Relaxed structures from a DFT study of Sn on B's site beside a vacancy of N in free-standing monolayer h-BN

They can include metastable forms and reference structures, such as a clean host or a free molecule. Learned potentials proposed many of the starting structures, and made any amorphous part.

A slab (B80N80Sn, charge -2), relaxed in HSE06:
161
Lattice="22.4557 0 0 -11.2278 19.4472 0 0 0 16" pbc="T T F"
N 9.982 1.441 6.782
N 12.474 1.44 6.805
B 8.73 2.162 6.839
B 11.228 2.162 6.812
N -1.246 16.555 6.829
B -2.497 17.279 6.829
B 0 17.278 6.813
N -2.491 18.721 6.787
N 0 18.721 6.77
N 2.491 18.721 6.839
B -3.745 19.443 6.845
B -1.248 19.444 6.772
B 1.249 19.443 6.798
N 7.491 1.441 6.857
N 14.963 1.44 6.912
B 13.725 2.161 6.874
N 8.733 3.606 6.896
N 11.228 3.606 6.866
N 13.722 3.605 6.921
B 9.978 4.327 6.916
B 12.477 4.326 6.925
B -1.248 15.116 6.909
B 1.248 15.116 6.937
N -3.739 16.557 6.893
N 1.246 16.556 6.859
B 2.497 17.279 6.883
N -4.979 18.721 6.92
B 3.743 19.443 6.91
B 6.237 2.159 6.978
B 16.218 2.157 7.032
N 6.24 3.606 7.033
B 7.48 4.323 6.994
B 14.976 4.322 7.018
N 9.98 5.769 6.997
N 12.475 5.769 7
B 11.228 6.491 7.037
B -2.494 12.956 7.047
B 0 12.954 7.049
N -4.986 14.399 7.048
N -2.492 14.394 6.958
N 0 14.393 6.952
N 2.492 14.395 7.009
B -3.744 15.119 6.963
B 3.742 15.12 7.032
N 3.737 16.557 6.968
B -4.994 17.282 6.962
B 4.992 17.282 7.046
N 4.976 18.721 7.001
N 5.011 1.441 7.069
N 17.442 1.44 7.133
N 16.215 3.604 7.071
N 7.486 5.768 7.066
N 14.97 5.767 7.074
B 8.731 6.489 7.066
B 13.725 6.489 7.066
N 8.734 7.931 7.141
N 11.228 7.932 7.12
N 13.722 7.931 7.13
N -3.739 12.236 7.1
N -1.246 12.233 7.087
N 1.245 12.233 7.108
B -4.989 12.963 7.105
B 2.493 12.956 7.091
N 4.984 14.4 7.127
B -6.238 15.129 7.123
N -6.228 16.561 7.092
B -6.233 19.442 7.073
B 6.231 19.441 7.148
B 4.985 4.316 7.193
B 17.471 4.315 7.221
N 4.993 5.764 7.223
N 17.463 5.764 7.231
B 6.234 6.482 7.161
B 16.222 6.482 7.161
N 6.238 7.926 7.199
N 16.218 7.926 7.18
B -4.985 8.639 7.216
B 4.986 8.639 7.242
B 7.484 8.651 7.191
B 9.98 8.657 7.168
B 12.475 8.657 7.159
B 14.972 8.651 7.169
N -4.988 10.082 7.189
N -2.492 10.072 7.214
N 0 10.07 7.242
N 2.491 10.073 7.241
N 4.988 10.082 7.231
N 7.486 10.091 7.235
N 9.981 10.096 7.245
N 12.475 10.096 7.23
N 14.969 10.091 7.198
B -6.236 10.809 7.185
B -3.738 10.796 7.168
B -1.245 10.791 7.184
B 1.245 10.792 7.2
B 3.738 10.797 7.211
B 6.236 10.809 7.234
B 13.722 10.823 7.238
N -6.236 12.247 7.169
N 3.738 12.237 7.154
N 6.235 12.247 7.232
B -7.486 12.98 7.23
B 4.988 12.964 7.171
N -7.481 14.412 7.235
B 6.236 15.13 7.204
N 6.225 16.561 7.179
B 3.762 2.151 7.299
B 18.694 2.15 7.346
N 3.758 3.604 7.334
B -3.736 6.469 7.319
B 3.736 6.469 7.32
N -3.741 7.917 7.276
N 3.741 7.917 7.292
B -2.489 8.627 7.293
B 0 8.624 7.342
B 2.489 8.627 7.31
B 8.734 10.823 7.269
B 11.228 10.827 7.281
N 8.734 12.259 7.325
N 13.722 12.259 7.284
B 7.485 12.98 7.289
N 7.48 14.412 7.306
B -7.481 17.292 7.27
B 7.48 17.292 7.346
N -7.442 18.722 7.262
N 7.441 18.722 7.335
N 18.698 3.604 7.368
N -2.498 5.752 7.446
N 2.499 5.752 7.443
N -1.245 7.905 7.377
N 1.245 7.905 7.384
N 11.228 12.262 7.365
B 9.983 13.001 7.397
B 12.474 13.001 7.373
B -8.73 15.157 7.384
B 8.731 15.157 7.438
N -8.715 16.576 7.448
B 2.495 4.296 7.531
B 19.962 4.297 7.548
B -1.241 6.451 7.484
B 1.242 6.451 7.485
N 9.981 14.429 7.493
N 12.476 14.43 7.464
N 8.716 16.576 7.509
N 2.576 1.442 7.563
N 19.882 1.443 7.603
N 0.001 5.727 7.594
B 11.23 15.192 7.585
B -8.69 19.422 7.616
B 8.693 19.424 7.666
N -1.284 3.584 7.839
N 1.287 3.583 7.826
B 0.001 4.262 7.794
N 11.231 16.606 7.772
B -9.949 17.363 7.763
B 9.956 17.364 7.796
N -9.839 18.735 7.984
N 9.847 18.737 8.019
B 1.409 2.124 8.087
B 21.053 2.128 8.111
Sn 0.012 0.755 9.23

A slab (B80N80Sn, charge -1, net moment 1 μB), relaxed in HSE06:
161
Lattice="22.4557 0 0 -11.2278 19.4472 0 0 0 16" pbc="T T F"
B 7.488 -0.001 7.004
B 9.981 0 6.963
B 12.475 0 6.965
B 14.969 -0.001 7.011
N 7.489 1.442 7.016
N 9.982 1.442 6.976
N 12.475 1.443 6.979
N 14.967 1.442 7.024
B 8.732 2.163 7.01
B 11.228 2.164 6.993
B 13.724 2.163 7.016
N 8.734 3.606 7.048
N 11.228 3.606 7.032
N 0 14.399 7.044
B -1.247 15.121 7.029
B 1.248 15.121 7.027
N -3.738 16.561 7.035
N -1.246 16.561 6.986
N 1.247 16.561 6.985
N 3.739 16.561 7.035
B -2.495 17.283 6.992
B 0 17.283 6.971
B 2.496 17.283 6.993
N -4.978 18.724 7.047
N -2.491 18.725 6.971
N 0 18.725 6.954
N 2.491 18.725 6.974
N 5 1.442 7.145
B 6.238 2.16 7.089
B 16.219 2.16 7.1
N 6.239 3.605 7.123
N 13.723 3.606 7.055
N 16.217 3.605 7.135
B 7.483 4.324 7.101
B 9.98 4.327 7.062
B 12.476 4.327 7.066
B 14.973 4.324 7.111
N 7.486 5.767 7.143
N 9.981 5.769 7.113
N 12.475 5.769 7.117
B 8.733 6.489 7.148
B 11.228 6.491 7.14
N -1.246 12.238 7.133
N 1.247 12.238 7.129
B -2.494 12.96 7.119
B 0 12.959 7.101
B 2.495 12.96 7.113
N -4.987 14.402 7.143
N -2.493 14.399 7.067
N 2.494 14.399 7.063
N 4.988 14.402 7.139
B -3.742 15.122 7.079
B 3.743 15.122 7.076
B -4.99 17.283 7.081
B 4.991 17.284 7.085
N 4.979 18.724 7.054
B -6.229 19.443 7.143
N 17.456 1.442 7.159
B 4.988 4.32 7.218
B 17.468 4.32 7.232
N 4.991 5.764 7.232
N 14.97 5.767 7.154
N 17.465 5.764 7.246
B 6.237 6.484 7.193
B 13.724 6.489 7.156
B 16.22 6.484 7.206
N 6.239 7.927 7.209
N 8.734 7.93 7.193
N 11.228 7.931 7.196
N 13.722 7.93 7.201
N 16.218 7.927 7.222
B -4.988 8.643 7.24
B 4.989 8.643 7.227
B 7.486 8.651 7.212
B 9.981 8.655 7.22
B 12.475 8.655 7.224
B 14.97 8.651 7.223
N -4.989 10.084 7.224
N -2.493 10.077 7.224
N 0 10.076 7.227
N 2.494 10.077 7.215
N 4.99 10.084 7.212
N 7.487 10.091 7.237
N 14.969 10.091 7.247
B -6.237 10.809 7.233
B -3.741 10.801 7.203
B -1.246 10.797 7.196
B 1.247 10.797 7.191
B 3.741 10.801 7.193
B 6.238 10.809 7.222
N -6.237 12.248 7.228
N -3.74 12.24 7.161
N 3.741 12.24 7.153
N 6.238 12.248 7.219
B -4.989 12.965 7.177
B 4.99 12.965 7.169
B -6.237 15.128 7.203
B 6.238 15.128 7.202
N -6.229 16.562 7.177
N 6.23 16.562 7.181
B 6.229 19.443 7.154
B 3.75 2.155 7.293
B 18.706 2.155 7.307
N 3.748 3.602 7.312
N 18.708 3.602 7.326
B -3.739 6.476 7.304
B 3.74 6.476 7.292
N -3.741 7.92 7.274
N -1.246 7.913 7.334
N 1.247 7.913 7.329
N 3.742 7.92 7.262
B -2.492 8.635 7.279
B 0 8.633 7.301
B 2.493 8.635 7.27
N 9.981 10.095 7.274
N 12.475 10.095 7.278
B 8.735 10.82 7.277
B 11.228 10.823 7.312
B 13.721 10.819 7.284
N 8.735 12.258 7.32
N 13.721 12.258 7.325
B -7.486 12.977 7.282
B 7.487 12.977 7.277
N -7.483 14.412 7.292
N 7.484 14.412 7.29
B -7.48 17.287 7.308
B 7.48 17.287 7.316
N -7.45 18.722 7.277
N 7.45 18.722 7.289
B 2.496 4.309 7.447
N -2.496 5.756 7.394
N 2.496 5.756 7.384
B -1.245 6.468 7.415
B 1.246 6.468 7.41
N 11.228 12.26 7.382
B 9.983 12.992 7.396
B 12.473 12.992 7.398
B -8.731 15.148 7.412
B 8.732 15.148 7.414
N 2.527 1.438 7.477
N 19.929 1.438 7.49
B 19.96 4.309 7.458
N 0.001 5.745 7.494
N 9.982 14.426 7.482
N 12.475 14.426 7.482
N -8.721 16.575 7.463
N 8.721 16.575 7.469
B 0.001 4.297 7.629
B 11.228 15.176 7.581
B -8.691 19.421 7.566
B 8.691 19.421 7.579
N -1.261 3.589 7.658
N 1.262 3.589 7.651
B -9.954 17.338 7.744
B 9.954 17.338 7.75
B 1.318 2.148 7.799
B 21.139 2.148 7.81
N 11.228 16.6 7.761
N -9.843 18.729 7.943
N 9.843 18.729 7.953
Sn 0.004 0.563 9.046

A slab (B80N80Sn, charge +2), relaxed in rev-vdW-DF2:
161
Lattice="22.5838 0 0 -11.2919 19.5581 0 0 0 16" pbc="T T F"
B 10.045 0 7.234
B 12.538 0 7.22
N 10.041 1.451 7.215
N 12.541 1.451 7.199
B 11.291 2.18 7.195
B 13.784 2.181 7.249
N 11.291 3.629 7.201
B 10.042 4.358 7.242
B 12.541 4.359 7.226
N 0 18.829 7.218
B 15.026 -0.001 7.346
N 15.037 1.451 7.329
B 8.799 2.181 7.279
N 8.789 3.629 7.283
N 13.794 3.629 7.252
B 15.036 4.359 7.335
N 10.039 5.805 7.272
N 12.544 5.806 7.257
N 15.049 5.803 7.344
B 8.791 6.532 7.336
B 11.292 6.533 7.281
B 13.792 6.533 7.31
N 11.292 7.98 7.339
B -1.253 15.202 7.344
B 1.252 15.201 7.339
N -1.253 16.652 7.297
N 1.252 16.652 7.288
B -2.5 17.378 7.33
B 0 17.378 7.26
B 2.499 17.378 7.31
N -2.498 18.83 7.298
N 2.498 18.829 7.272
B 7.558 0 7.383
N 7.547 1.451 7.371
N 16.293 3.628 7.439
B 7.548 4.359 7.374
N 7.535 5.803 7.382
B 16.293 6.531 7.424
N 8.786 7.978 7.378
N 13.797 7.978 7.355
N 16.304 7.973 7.429
B 7.536 8.701 7.435
B 10.04 8.705 7.388
B 12.543 8.705 7.378
B 15.047 8.702 7.408
N -1.254 12.301 7.439
N 1.254 12.301 7.442
B -2.508 13.028 7.429
B 0 13.027 7.41
B 2.507 13.028 7.432
N -2.507 14.477 7.393
N 0 14.476 7.354
N 2.506 14.477 7.388
B -3.757 15.2 7.434
B 3.757 15.199 7.421
N -3.755 16.653 7.415
N 3.755 16.652 7.392
B 6.319 2.183 7.5
B 16.266 2.183 7.452
N 6.292 3.628 7.486
N 17.553 5.8 7.52
B 6.291 6.531 7.463
N -3.77 7.965 7.543
N 6.28 7.973 7.464
B 5.028 8.696 7.51
B 17.555 8.696 7.479
N -5.022 10.139 7.475
N -2.51 10.13 7.511
N 0 10.126 7.535
N 2.51 10.13 7.526
N 5.021 10.139 7.498
N 7.532 10.147 7.476
N 15.051 10.148 7.455
N 10.039 10.152 7.466
N 12.544 10.153 7.458
B -3.766 10.859 7.481
B -1.256 10.857 7.495
B 1.255 10.857 7.502
B 3.766 10.859 7.497
B 6.277 10.865 7.497
B 8.786 10.873 7.508
B 11.292 10.875 7.512
B 13.797 10.873 7.496
B 16.307 10.866 7.478
N -6.274 12.313 7.514
N -3.763 12.305 7.461
N 3.762 12.305 7.469
N 6.273 12.313 7.523
B -5.016 13.029 7.49
B 5.016 13.029 7.494
N -5.013 14.479 7.502
N 5.013 14.479 7.493
B -4.995 17.373 7.517
B 4.995 17.372 7.486
N -4.985 18.829 7.508
N 4.986 18.828 7.466
N 17.516 1.449 7.624
B 5.059 4.363 7.603
B 17.526 4.363 7.557
N 5.032 5.8 7.562
B 3.787 6.53 7.628
B 18.797 6.53 7.593
N -1.257 7.954 7.644
N 3.77 7.965 7.573
B -2.516 8.69 7.566
B 0 8.688 7.615
B 2.515 8.69 7.586
N 8.786 12.323 7.591
N 11.292 12.326 7.625
N 13.798 12.323 7.585
B -7.526 13.034 7.584
B 7.526 13.033 7.587
B -6.26 15.195 7.601
B 6.26 15.195 7.586
N -6.252 16.649 7.641
N 6.252 16.649 7.613
B 6.202 19.552 7.627
N 5.069 1.449 7.673
N 18.787 3.628 7.74
N -2.522 5.795 7.729
B -1.265 6.525 7.744
N 1.256 7.954 7.656
B 10.038 13.044 7.673
B 12.546 13.044 7.672
N -7.522 14.485 7.661
N 7.522 14.485 7.653
B -6.201 19.553 7.673
B 3.871 2.194 7.847
B 18.713 2.194 7.802
N 3.797 3.629 7.783
B 20.015 4.378 7.833
N -0.001 5.779 7.843
N 2.522 5.796 7.756
B 1.265 6.525 7.757
N 10.037 14.499 7.808
N 12.546 14.499 7.811
B -8.769 15.196 7.801
B 8.769 15.196 7.79
B -7.484 17.354 7.822
B 7.484 17.355 7.791
N 7.441 18.819 7.825
B 2.568 4.379 7.863
B 11.291 15.216 7.916
N -8.754 16.649 7.938
N 8.754 16.65 7.917
N -7.44 18.818 7.867
N -1.274 3.631 8.04
B -0.001 4.369 7.994
N 2.613 1.437 8.114
N 19.969 1.437 8.077
N 1.271 3.631 8.058
N 11.291 16.682 8.136
B -8.629 19.512 8.141
B 8.628 19.513 8.105
B 1.523 2.285 8.19
B 21.058 2.285 8.167
B -9.993 17.349 8.176
B 9.991 17.35 8.161
N -9.84 18.789 8.398
N 9.836 18.791 8.375
Sn -0.005 0.492 8.805

A slab (B80N80Sn, charge +1, net moment 1 μB), relaxed in rev-vdW-DF2:
161
Lattice="22.5838 0 0 -11.2919 19.5581 0 0 0 16" pbc="T T F"
B 10.04 0.001 7.097
B 12.544 0 7.078
B 15.047 -0.001 7.124
N 10.037 1.451 7.107
N 12.546 1.45 7.084
N 15.056 1.45 7.129
B 11.292 2.176 7.101
B 13.798 2.176 7.108
N 11.292 3.625 7.127
N 13.801 3.625 7.13
B 12.545 4.351 7.139
N 0 14.483 7.149
B -1.254 15.208 7.141
B 1.255 15.208 7.138
N -1.254 16.658 7.111
N 1.255 16.657 7.102
B -2.507 17.382 7.131
B 0 17.383 7.092
B 2.507 17.382 7.11
N -2.506 18.833 7.121
N 0 18.833 7.077
N 2.507 18.833 7.09
B 7.538 0 7.172
N 7.529 1.451 7.188
B 8.786 2.176 7.155
B 16.301 2.176 7.199
N 8.783 3.625 7.183
N 16.31 3.623 7.21
B 7.535 4.351 7.244
B 10.039 4.351 7.167
B 15.05 4.351 7.172
N 10.038 5.798 7.203
N 12.546 5.798 7.174
N 15.055 5.797 7.193
B 8.787 6.524 7.248
B 11.292 6.524 7.206
B 13.798 6.524 7.196
B 16.304 6.524 7.232
N 13.8 7.971 7.233
N 16.308 7.969 7.243
B 15.052 8.697 7.249
N -3.764 12.311 7.232
N -1.254 12.309 7.211
N 1.255 12.309 7.221
B -2.509 13.035 7.204
B 0 13.035 7.192
B 2.51 13.035 7.216
N -2.509 14.483 7.174
N 2.509 14.483 7.174
B -3.763 15.207 7.2
B 3.763 15.206 7.191
N -3.762 16.657 7.179
N 3.763 16.657 7.156
B -5.012 17.379 7.241
B 5.013 17.378 7.205
N -5.008 18.832 7.227
N 5.009 18.831 7.177
N 17.562 1.449 7.282
B 6.284 2.176 7.272
N 6.276 3.623 7.291
B 17.553 4.352 7.281
N 7.53 5.797 7.267
N 17.563 5.795 7.273
B 6.281 6.524 7.312
B 18.811 6.525 7.317
N -3.766 7.966 7.291
N 6.276 7.969 7.318
N 8.785 7.971 7.282
N 11.292 7.972 7.252
B -2.513 8.694 7.302
B 0 8.693 7.34
B 2.513 8.694 7.346
B 5.024 8.694 7.329
B 7.533 8.696 7.309
B 10.039 8.697 7.289
B 12.545 8.697 7.266
B 17.56 8.695 7.262
N -5.02 10.14 7.258
N -2.51 10.137 7.265
N 0 10.135 7.286
N 2.51 10.137 7.301
N 5.02 10.14 7.313
N 7.531 10.143 7.329
N 10.039 10.145 7.34
N 12.546 10.145 7.321
N 15.053 10.144 7.281
B -3.766 10.864 7.25
B -1.255 10.863 7.254
B 1.256 10.863 7.269
B 3.766 10.864 7.29
B 6.276 10.865 7.321
B 13.799 10.87 7.327
B 16.308 10.866 7.276
N -6.275 12.314 7.293
N 3.764 12.31 7.257
N 6.275 12.313 7.321
B -5.019 13.035 7.258
B 5.019 13.034 7.276
N -5.017 14.483 7.255
N 5.018 14.483 7.253
B -6.27 15.203 7.329
B 6.27 15.203 7.316
N -6.266 16.654 7.336
N 6.267 16.653 7.304
B -6.247 19.553 7.331
B 6.248 19.552 7.271
N 5.023 1.449 7.353
B 18.793 2.179 7.405
N 18.818 3.621 7.379
B 5.033 4.352 7.363
B 20.051 4.361 7.449
N -2.512 5.794 7.395
N 2.512 5.794 7.45
N 5.022 5.795 7.357
B -1.26 6.527 7.412
B 1.26 6.527 7.44
B 3.774 6.525 7.388
N -1.255 7.964 7.352
N 1.256 7.964 7.378
N 3.766 7.966 7.356
B 8.786 10.869 7.357
B 11.292 10.87 7.367
N 8.785 12.319 7.402
N 11.292 12.319 7.445
N 13.799 12.319 7.385
B -7.528 13.037 7.357
B 7.529 13.036 7.372
N -7.527 14.486 7.397
N 7.527 14.486 7.393
B 7.513 17.367 7.432
N 7.49 18.825 7.407
B 3.792 2.179 7.472
N 3.767 3.621 7.451
B 2.532 4.362 7.504
N 0 5.793 7.478
B 10.039 13.043 7.47
B 12.545 13.043 7.465
B -8.777 15.205 7.521
B 8.777 15.205 7.51
B -7.512 17.367 7.471
N -7.489 18.825 7.46
N 2.516 1.437 7.635
N 20.067 1.437 7.583
N -1.253 3.624 7.576
N 1.251 3.624 7.606
B -0.001 4.369 7.561
N 10.039 14.495 7.565
N 12.545 14.495 7.567
N -8.77 16.654 7.604
N 8.77 16.654 7.578
B 1.353 2.231 7.69
B 21.228 2.232 7.658
B 11.292 15.221 7.665
B -8.708 19.517 7.72
B 8.708 19.518 7.671
B 10.004 17.374 7.842
N 11.291 16.676 7.859
B -10.006 17.373 7.863
N 9.88 18.804 8.03
N -9.883 18.801 8.066
Sn -0.011 0.431 8.923

A slab (B80N80Sn), relaxed in rev-vdW-DF2:
161
Lattice="22.5838 0 0 -11.2919 19.5581 0 0 0 16" pbc="T T F"
B 7.514 0 7.027
B 10.032 0.001 6.994
B 12.551 0.001 6.992
B 15.07 0 7.024
N 10.03 1.45 7.014
N 12.554 1.45 7.011
N 15.08 1.45 7.043
B 8.767 2.17 7.043
B 11.292 2.171 7.024
B 13.816 2.17 7.037
B -2.513 13.043 7.049
B 0 13.044 7.036
N -2.513 14.491 7.024
N 0 14.492 7.006
N 2.512 14.491 7.032
B -3.771 15.214 7.045
B -1.257 15.216 7.001
B 1.257 15.216 7.004
N -3.772 16.663 7.025
N -1.258 16.665 6.983
N 1.257 16.665 6.985
N 3.772 16.663 7.03
B -2.517 17.387 6.996
B 0 17.388 6.979
B 2.516 17.387 6.998
N -2.518 18.837 6.996
N 0 18.838 6.98
N 2.518 18.837 6.995
N 4.969 1.449 7.145
N 7.503 1.45 7.05
N 17.615 1.449 7.138
B 6.239 2.168 7.103
B 16.345 2.168 7.093
N 6.253 3.617 7.124
N 8.772 3.619 7.073
N 11.292 3.619 7.054
N 13.811 3.619 7.064
N 16.331 3.617 7.11
B 7.515 4.34 7.108
B 10.033 4.341 7.078
B 12.551 4.341 7.072
B 15.068 4.34 7.094
B 17.583 4.339 7.148
N 7.52 5.789 7.131
N 10.034 5.79 7.111
N 12.549 5.79 7.104
N 15.063 5.789 7.113
N 17.576 5.788 7.146
B 8.779 6.514 7.134
B 11.292 6.514 7.125
B 13.805 6.514 7.12
B 16.317 6.515 7.13
N -3.762 7.968 7.141
N 13.803 7.963 7.149
N 16.313 7.964 7.136
B -5.019 8.693 7.132
B -2.512 8.7 7.134
B 0 8.703 7.144
B 2.511 8.7 7.15
N -5.019 10.141 7.123
N -2.511 10.146 7.102
N 0 10.148 7.104
N 2.51 10.146 7.118
N 5.019 10.141 7.147
B -3.767 10.87 7.1
B -1.256 10.872 7.085
B 1.256 10.872 7.092
B 3.766 10.87 7.12
B 16.308 10.866 7.148
N -3.767 12.317 7.079
N -1.256 12.319 7.051
N 1.255 12.319 7.058
N 3.766 12.317 7.097
B -5.023 13.04 7.108
B 2.512 13.043 7.06
B 5.022 13.04 7.125
N -5.023 14.488 7.095
N 5.023 14.488 7.108
B 3.77 15.214 7.054
N -6.281 16.659 7.149
B -5.031 17.385 7.068
B 5.031 17.385 7.071
N -5.033 18.836 7.051
N 5.033 18.836 7.05
B -6.293 19.553 7.123
B 6.293 19.553 7.12
B 3.699 2.164 7.222
B 18.884 2.164 7.214
N 3.734 3.613 7.209
N 18.849 3.613 7.196
B -2.497 4.349 7.236
B 2.496 4.349 7.247
B 5 4.339 7.165
N -2.502 5.797 7.202
N 0 5.816 7.234
N 2.501 5.797 7.216
N 5.008 5.788 7.168
B -3.76 6.52 7.162
B -1.257 6.535 7.2
B 1.257 6.535 7.209
B 3.759 6.52 7.182
B 6.267 6.515 7.152
N -1.256 7.978 7.159
N 1.255 7.978 7.167
N 3.761 7.969 7.163
N 6.27 7.964 7.16
N 8.78 7.963 7.164
N 11.292 7.963 7.164
B 5.018 8.693 7.156
B 7.527 8.69 7.172
B 10.037 8.689 7.186
B 12.547 8.689 7.178
B 15.057 8.69 7.151
N 7.528 10.138 7.192
N 10.037 10.137 7.232
N 12.546 10.137 7.224
N 15.055 10.138 7.171
B 6.275 10.865 7.17
B 8.784 10.865 7.233
B 13.8 10.865 7.219
N -6.276 12.313 7.154
N 6.275 12.313 7.173
B 7.531 13.038 7.233
B 15.052 13.038 7.219
N -7.531 14.485 7.238
N 7.531 14.484 7.249
B -6.28 15.211 7.16
B 6.28 15.211 7.17
N 6.281 16.658 7.155
N -7.532 18.831 7.226
N 7.532 18.83 7.225
N 2.403 1.441 7.339
N 20.18 1.441 7.335
N -1.231 3.629 7.301
N 1.23 3.629 7.307
B 0 4.384 7.283
B 11.292 10.864 7.263
N 8.785 12.313 7.275
N 11.292 12.31 7.335
N 13.799 12.313 7.263
B 12.544 13.041 7.347
B -7.538 17.379 7.268
B 7.538 17.379 7.27
B -1.149 2.198 7.357
B 1.148 2.198 7.36
B 10.039 13.041 7.352
N 10.039 14.486 7.444
N 12.544 14.487 7.44
B 8.785 15.209 7.371
B 13.799 15.209 7.365
N -8.782 16.652 7.42
N 8.782 16.652 7.422
B 11.292 15.222 7.549
B -8.782 19.525 7.489
B 8.782 19.525 7.488
N 11.292 16.662 7.75
B -10.014 17.385 7.718
B 10.014 17.386 7.718
N -9.904 18.797 7.93
N 9.904 18.798 7.929
Sn 0 0.371 9.021

A slab (B80N80Sn, charge -1, net moment 1 μB), relaxed in rev-vdW-DF2:
161
Lattice="22.5838 0 0 -11.2919 19.5581 0 0 0 16" pbc="T T F"
B 10.028 0.001 6.939
B 12.556 0 6.945
N -1.259 16.669 6.945
B -2.522 17.391 6.94
B 0 17.391 6.944
N -2.524 18.839 6.932
N 0 18.839 6.934
B 7.5 0 6.951
B 15.084 -0.001 6.967
N 4.941 1.447 7.047
N 7.49 1.449 6.981
N 10.026 1.449 6.961
N 12.558 1.449 6.961
N 15.094 1.448 6.979
N 17.643 1.446 7.046
B 6.21 2.162 7.032
B 8.755 2.166 6.99
B 11.292 2.167 6.978
B 13.829 2.165 6.983
B 16.374 2.161 7.02
N 8.765 3.615 7.037
N 11.292 3.616 7.017
N 13.818 3.615 7.016
N 16.345 3.612 7.044
B 12.556 4.335 7.036
B 15.084 4.332 7.044
B -2.514 13.049 7.038
N -5.026 14.491 7.046
N -2.514 14.496 6.996
N 0 14.498 7.006
N 2.514 14.496 7.046
B -3.775 15.219 6.997
B -1.258 15.221 6.979
B 1.258 15.221 7.003
N -3.777 16.666 6.96
N 1.259 16.668 6.964
N 3.776 16.666 7.009
B -5.042 17.389 6.988
B 2.522 17.39 6.97
B 5.042 17.388 7.034
N -5.045 18.837 6.96
N 2.524 18.838 6.95
N 5.045 18.836 6.989
B -6.318 19.555 7.019
B 6.319 19.554 7.038
B 18.946 2.15 7.112
B 3.638 2.151 7.123
N 6.239 3.613 7.077
N 18.87 3.608 7.12
B 4.974 4.327 7.134
B 7.5 4.333 7.08
B 10.028 4.335 7.05
B 17.61 4.327 7.09
N 7.513 5.784 7.129
N 10.032 5.784 7.101
N 12.552 5.785 7.08
N 15.07 5.784 7.076
N 17.586 5.784 7.113
B 8.772 6.507 7.138
B 11.292 6.507 7.115
B 13.811 6.507 7.095
B 16.329 6.507 7.101
N -3.758 7.97 7.143
N 13.806 7.958 7.132
N 16.318 7.96 7.116
B -5.013 8.69 7.122
B 15.061 8.685 7.133
N -5.018 10.142 7.11
N -2.511 10.154 7.118
B -6.274 10.865 7.127
B -3.767 10.873 7.095
B -1.256 10.879 7.112
B 1.255 10.879 7.144
N -6.276 12.314 7.123
N -3.767 12.322 7.062
N -1.256 12.327 7.064
N 1.256 12.327 7.096
N 3.766 12.322 7.141
B -5.025 13.044 7.075
B 2.513 13.049 7.094
B 0 13.05 7.054
N 5.025 14.491 7.122
B -6.287 15.216 7.101
B 3.774 15.219 7.057
N -6.289 16.661 7.071
N 6.289 16.66 7.125
N -7.554 18.831 7.115
N 7.554 18.83 7.141
N 2.352 1.437 7.196
N 20.232 1.436 7.196
B -1.001 2.172 7.211
B 1 2.171 7.22
N 3.714 3.609 7.153
B -2.467 4.335 7.207
B 2.466 4.335 7.239
N -2.494 5.799 7.207
N 4.998 5.784 7.176
B -3.747 6.515 7.155
B -1.254 6.542 7.234
B 3.746 6.515 7.216
B 6.255 6.507 7.168
N -1.256 7.992 7.201
N 1.254 7.992 7.231
N 3.757 7.97 7.216
N 6.265 7.96 7.197
N 8.778 7.957 7.185
N 11.292 7.957 7.165
B -2.509 8.705 7.155
B -0.001 8.711 7.199
B 2.508 8.705 7.212
B 5.012 8.69 7.206
B 7.522 8.684 7.206
B 10.035 8.683 7.202
B 12.549 8.683 7.173
N 5.017 10.142 7.201
N 7.526 10.135 7.232
N 12.547 10.132 7.224
N 15.056 10.136 7.153
N -0.001 10.16 7.153
N 2.51 10.155 7.179
B 3.766 10.873 7.175
B 6.273 10.865 7.216
B 13.801 10.863 7.208
N 6.275 12.313 7.211
N 13.799 12.31 7.247
B 5.024 13.044 7.159
B 15.051 13.04 7.188
N -7.534 14.485 7.193
B 6.286 15.215 7.168
B -7.553 17.387 7.184
B 7.553 17.386 7.223
N -1.212 3.634 7.269
N 1.211 3.634 7.286
B -0.001 4.396 7.286
N -0.001 5.839 7.278
N 2.492 5.799 7.251
B 1.252 6.542 7.26
N 10.037 10.132 7.255
B 8.783 10.862 7.265
B 11.292 10.861 7.277
N 8.785 12.31 7.305
N 11.293 12.306 7.349
B 7.532 13.04 7.26
B 12.545 13.042 7.345
N 7.533 14.484 7.259
B 13.795 15.215 7.329
B 10.041 13.042 7.373
N 12.545 14.484 7.432
B 8.79 15.215 7.371
N -8.787 16.652 7.363
N 8.789 16.652 7.396
B -8.818 19.539 7.383
B 8.821 19.54 7.395
N 10.041 14.484 7.457
B 11.294 15.229 7.555
B -10.016 17.401 7.69
B 10.021 17.402 7.703
N 11.295 16.661 7.75
N -9.91 18.803 7.889
N 9.917 18.806 7.896
Sn 0.008 0.374 9.068
